Relaxed surfaces of Ti3Tc2Re (P4/mmm)

Miller indices refer to the conventional cell with roughly a = 3.1 Å, c = 9.3 Å. A slab's termination, or an adsorbate's site, needn't be the most stable one. Unless it was free, the lattice is the bulk crystal's, which may come from another functional.

A (103) slab (4 Re, 8 Tc and 12 Ti atoms), relaxed in r2SCAN:
24
Lattice="3.0925 0 0 0 13.1355 0 0 0 21.2851" pbc="T T F"
Tc 1.546 0.016 7.369
Ti 0 2.198 7.431
Re 1.546 4.381 7.379
Tc 1.546 8.772 7.38
Ti 0 6.579 7.46
Ti 0 10.954 7.472
Ti 0 0.011 9.53
Re 1.546 2.203 9.547
Tc 1.546 6.579 9.547
Ti 0 8.762 9.542
Tc 1.546 10.955 9.537
Ti 0 4.396 9.556
Re 1.546 0.011 11.738
Tc 1.546 4.395 11.748
Ti 0 6.588 11.743
Tc 1.546 8.77 11.738
Ti 0 10.953 11.729
Ti 0 2.204 11.755
Ti 0 4.396 13.813
Ti 0 8.771 13.825
Ti 0 0.016 13.854
Tc 1.546 2.198 13.916
Tc 1.546 6.578 13.906
Re 1.546 10.968 13.907

A (103) slab with F added as an adsorbate (1 F, 8 Re, 16 Tc and 24 Ti atoms), relaxed in r2SCAN with the first 24 atoms held:
49
Lattice="6.1851 0 0 0 13.1355 0 0 0 21.2851" pbc="T T F"
Tc 1.546 0.016 6.119
Tc 4.639 0.016 6.119
Re 1.546 4.381 6.129
Re 4.639 4.381 6.129
Tc 1.546 8.772 6.13
Tc 4.639 8.772 6.13
Ti 0 2.198 6.181
Ti 3.093 2.198 6.181
Ti 0 6.579 6.21
Ti 3.093 6.579 6.21
Ti 0 10.954 6.222
Ti 3.093 10.954 6.222
Ti 0 0.011 8.28
Ti 3.093 0.011 8.28
Re 1.546 2.203 8.297
Re 4.639 2.203 8.297
Ti 0 4.396 8.306
Ti 3.093 4.396 8.306
Tc 1.546 6.579 8.297
Tc 4.639 6.579 8.297
Ti 0 8.762 8.292
Ti 3.093 8.762 8.292
Tc 1.546 10.955 8.287
Tc 4.639 10.955 8.287
Re 1.546 0.001 10.486
Re 4.639 0.003 10.484
Ti 0 2.203 10.519
Ti 3.093 2.203 10.519
Tc 1.546 4.401 10.528
Tc 4.639 4.399 10.487
Ti 3.094 6.587 10.5
Ti 6.184 6.587 10.5
Tc 1.546 8.779 10.483
Tc 4.639 8.772 10.482
Ti 3.094 10.951 10.465
Ti 6.183 10.951 10.465
Ti 0.013 -0.001 12.599
Ti 3.08 -0.001 12.599
Tc 1.546 2.133 12.645
Tc 4.639 2.192 12.635
Ti 3.112 4.413 12.611
Ti 6.166 4.413 12.611
Tc 4.639 6.555 12.648
Tc 1.546 6.687 12.646
Ti 0.007 8.789 12.572
Ti 3.085 8.789 12.572
Re 1.546 10.965 12.648
Re 4.639 10.96 12.664
F 1.546 4.099 13.929

A (103) slab with F added as an adsorbate (1 F, 8 Re, 16 Tc and 24 Ti atoms), relaxed in r2SCAN with the first 24 atoms held:
49
Lattice="6.1851 0 0 0 13.1355 0 0 0 21.2851" pbc="T T F"
Tc 1.546 0.016 6.119
Tc 4.639 0.016 6.119
Re 1.546 4.381 6.129
Re 4.639 4.381 6.129
Tc 1.546 8.772 6.13
Tc 4.639 8.772 6.13
Ti 0 2.198 6.181
Ti 3.093 2.198 6.181
Ti 0 6.579 6.21
Ti 3.093 6.579 6.21
Ti 0 10.954 6.222
Ti 3.093 10.954 6.222
Ti 0 0.011 8.28
Ti 3.093 0.011 8.28
Re 1.546 2.203 8.297
Re 4.639 2.203 8.297
Ti 0 4.396 8.306
Ti 3.093 4.396 8.306
Tc 1.546 6.579 8.297
Tc 4.639 6.579 8.297
Ti 0 8.762 8.292
Ti 3.093 8.762 8.292
Tc 1.546 10.955 8.287
Tc 4.639 10.955 8.287
Re 1.546 0.022 10.488
Re 4.639 0.017 10.485
Ti 3.094 2.206 10.49
Ti 6.183 2.206 10.49
Tc 1.546 4.385 10.492
Tc 4.639 4.392 10.491
Ti 3.094 6.588 10.502
Ti 6.184 6.588 10.502
Tc 1.546 8.764 10.521
Tc 4.639 8.764 10.479
Ti 0 10.951 10.49
Ti 3.092 10.951 10.49
Ti 0.013 0.033 12.596
Ti 3.08 0.033 12.596
Ti 0.009 4.372 12.558
Ti 3.084 4.372 12.558
Tc 1.546 6.473 12.645
Tc 4.639 6.599 12.643
Ti 3.119 8.757 12.626
Ti 6.158 8.757 12.626
Re 1.546 11.032 12.637
Re 4.639 10.967 12.621
Tc 1.546 2.206 12.661
Tc 4.639 2.21 12.674
F 1.546 9.04 13.94
